Relaxed surfaces of Mo2TeI2 (Cmcm)

Miller indices refer to the conventional cell with roughly a = 18.5 Å, b = 7.1 Å, c = 13.3 Å. A slab's termination, or an adsorbate's site, needn't be the most stable one. Unless it was free, the lattice is the bulk crystal's, which may come from another functional.

A (100) slab (24 I, 24 Mo and 12 Te atoms), relaxed in r2SCAN+rVV10:
60
Lattice="7.2389 0 0 0 13.3515 0 0 0 30.3066" pbc="T T F"
I 1.317 3.338 7.285
I 5.922 10.014 7.285
I 5.439 0.795 7.717
I 5.439 5.881 7.717
I 1.8 7.471 7.717
I 1.8 12.556 7.717
Mo 0.559 1.238 9.188
Mo 0.559 5.438 9.188
Mo 6.68 7.914 9.188
Mo 6.68 12.114 9.188
Mo 5.529 0.731 10.534
Te 2.867 1.739 10.536
Te 6.527 3.338 10.538
Te 2.867 4.937 10.536
Mo 5.529 5.945 10.534
Mo 1.71 7.407 10.534
Te 4.372 8.414 10.536
Te 0.712 10.014 10.538
Te 4.372 11.613 10.536
Mo 1.71 12.62 10.534
Mo 0.561 1.237 11.884
Mo 0.561 5.439 11.884
Mo 6.678 7.912 11.884
Mo 6.678 12.115 11.884
I 5.435 0.806 13.346
I 5.435 5.87 13.346
I 1.804 7.482 13.346
I 1.804 12.546 13.346
I 1.329 3.338 13.788
I 5.91 10.014 13.788
I 4.949 3.338 16.519
I 2.29 10.014 16.519
I 1.815 0.806 16.961
I 1.815 5.87 16.961
I 5.424 7.482 16.961
I 5.424 12.546 16.961
Mo 4.18 1.237 18.423
Mo 4.18 5.439 18.423
Mo 3.059 7.912 18.423
Mo 3.059 12.115 18.423
Mo 1.909 0.731 19.772
Te 6.487 1.739 19.771
Te 2.908 3.338 19.769
Te 6.487 4.937 19.771
Mo 1.909 5.945 19.772
Mo 5.33 7.407 19.772
Te 0.752 8.414 19.771
Te 4.331 10.014 19.769
Te 0.752 11.613 19.771
Mo 5.33 12.62 19.772
Mo 4.178 1.238 21.119
Mo 4.178 5.438 21.119
Mo 3.061 7.914 21.119
Mo 3.061 12.114 21.119
I 1.819 0.795 22.589
I 1.819 5.881 22.589
I 5.42 7.471 22.589
I 5.42 12.556 22.589
I 4.937 3.338 23.022
I 2.302 10.014 23.022

A (310) slab (36 I, 36 Mo and 18 Te atoms), relaxed in r2SCAN+rVV10:
90
Lattice="13.3515 0 0 0 14.2483 0 0 0 30.6333" pbc="T T F"
I 7.479 0.345 7.29
I 12.548 0.345 7.29
I 3.338 1.018 7.29
Te 1.6 11.96 8.723
Te 5.076 11.96 8.723
I 10.014 3.073 8.942
Mo 1.235 0.385 9.22
Mo 5.441 0.385 9.22
I 0.807 3.164 9.604
I 5.868 3.164 9.604
Mo 7.414 12.962 9.551
Mo 12.614 12.962 9.551
Mo 7.908 1.288 9.935
Mo 12.119 1.288 9.935
Te 10.014 13.69 10.156
Te 3.338 0.502 11.053
Mo 1.23 12.931 11.259
Mo 5.446 12.931 11.259
I 7.497 11.032 11.559
I 12.53 11.032 11.559
Mo 0.744 1.305 11.713
Mo 5.932 1.305 11.713
I 7.458 6.026 12.006
I 12.569 6.026 12.006
I 3.338 6.658 12.008
Mo 7.911 13.808 12.015
Mo 12.116 13.808 12.015
I 3.338 11.136 12.225
Te 8.405 2.203 12.448
Te 11.622 2.203 12.448
Te 1.734 3.346 13.429
Te 4.941 3.346 13.429
I 10.014 8.668 13.748
Mo 1.244 5.977 13.936
Mo 5.431 5.977 13.936
I 0.814 13.81 13.916
I 5.862 13.81 13.916
I 10.014 13.172 13.959
Mo 7.41 4.235 14.187
Mo 12.617 4.235 14.187
I 0.825 8.72 14.395
I 5.851 8.72 14.395
Mo 7.903 6.834 14.67
Mo 12.124 6.834 14.67
Te 10.014 5 14.835
Te 3.338 6.034 15.798
Mo 1.227 4.199 15.964
Mo 5.448 4.199 15.964
I 7.5 2.313 16.238
I 12.527 2.313 16.238
Mo 0.734 6.798 16.446
Mo 5.941 6.798 16.446
Mo 7.92 5.056 16.697
Mo 12.107 5.056 16.697
I 7.489 11.472 16.717
I 12.538 11.472 16.717
I 3.338 12.11 16.674
I 3.338 2.365 16.886
Te 8.41 7.688 17.204
Te 11.617 7.688 17.204
Te 1.729 8.83 18.185
Te 4.947 8.83 18.185
I 10.014 14.146 18.408
I 10.014 4.375 18.625
I 0.782 5.008 18.628
I 5.893 5.008 18.628
Mo 1.235 11.474 18.618
Mo 5.44 11.474 18.618
Mo 7.419 9.729 18.92
Mo 12.608 9.729 18.92
I 0.821 0.001 19.075
I 5.855 0.001 19.075
Mo 7.906 12.351 19.374
Mo 12.122 12.351 19.374
Te 10.014 10.532 19.581
Te 3.338 11.592 20.477
Mo 1.233 9.745 20.699
Mo 5.443 9.745 20.699
I 7.483 7.869 21.029
I 12.544 7.869 21.029
Mo 0.738 12.32 21.083
Mo 5.938 12.32 21.083
Mo 7.91 10.648 21.413
Mo 12.117 10.648 21.413
I 3.338 7.96 21.691
Te 8.276 13.322 21.91
Te 11.751 13.322 21.91
I 10.014 10.015 23.343
I 0.803 10.688 23.343
I 5.873 10.688 23.343
